Relaxed surfaces of Y3SnC (Pm-3m)

Miller indices refer to the conventional cell with roughly a = 4.9 Å. A slab's termination, or an adsorbate's site, needn't be the most stable one. Unless it was free, the lattice is the bulk crystal's, which may come from another functional.

A (100) slab (2 C, 2 Sn and 6 Y atoms), relaxed in RPBE with the first 5 atoms held:
10
Lattice="4.9305 0 0 0 4.9305 0 0 0 22.6958" pbc="T T F"
Y 2.465 2.465 6.457
Sn 0 0 6.617
Y 2.465 0 8.865
Y 0 2.465 8.865
C 2.465 2.465 8.865
Sn 0 0 11.395
Y 2.465 2.465 11.391
C 2.465 2.465 13.751
Y 2.465 0 13.929
Y 0 2.465 13.929

A (100) slab (2 C, 2 Sn and 6 Y atoms), relaxed in RPBE with the first 5 atoms held:
10
Lattice="4.9305 0 0 0 4.9305 0 0 0 22.6958" pbc="T T F"
Y 2.465 0 6.319
Y 0 2.465 6.319
C 2.465 2.465 6.496
Sn 0 0 8.865
Y 2.465 2.465 8.865
Y 2.465 0 11.375
Y 0 2.465 11.375
C 2.465 2.465 11.442
Sn 0 0 13.626
Y 2.465 2.465 13.804

A (100) slab with N added as an adsorbate (4 C, 1 N, 4 Sn and 12 Y atoms), relaxed in RPBE with the first 10 atoms held:
21
Lattice="4.9305 4.9305 0 -4.9305 4.9305 0 0 0 22.6958" pbc="T T F"
Y -2.465 2.465 6.457
Y 2.465 2.465 6.457
Sn 0 0 6.617
Sn 0 4.931 6.617
C -2.465 2.465 8.865
Y 0 2.465 8.865
C 2.465 2.465 8.865
Y -2.465 4.931 8.865
Y 2.465 4.931 8.865
Y 0 7.396 8.865
Sn 0 4.931 11.223
Sn 0 0.001 11.424
Y -2.466 2.465 11.451
Y 2.466 2.465 11.451
C -2.465 2.465 13.791
C 2.465 2.465 13.791
Y 0 2.628 14.069
Y -2.305 4.931 14.07
Y 2.305 4.931 14.07
Y 0 7.235 14.073
N 0 4.934 14.525
